Relaxed structures from a DFT study of gaseous MoCl5; name: molybdenum pentachloride

They can include metastable forms and fragments. An ion may have rearranged or come apart. Learned potentials proposed many of the starting structures.

The cation of MoCl5 (5 Cl and 1 Mo atoms, charge +1, singlet), relaxed in ωB97X-D3(BJ):
6
pbc="F F F"
Mo -0.002 0.002 0
Cl -1.667 0.012 -1.397
Cl -1.149 -1.319 1.365
Cl 0.116 1.515 1.556
Cl 1.544 -1.522 -0.158
Cl 1.158 1.312 -1.365

The anion of MoCl5 (5 Cl and 1 Mo atoms, charge -1, triplet), relaxed in ωB97X-D3(BJ):
6
pbc="F F F"
Mo -0.001 0.001 0
Cl -1.707 -0.012 -1.487
Cl -1.255 -1.404 1.455
Cl 0.086 1.592 1.605
Cl 1.616 -1.577 -0.119
Cl 1.262 1.4 -1.454
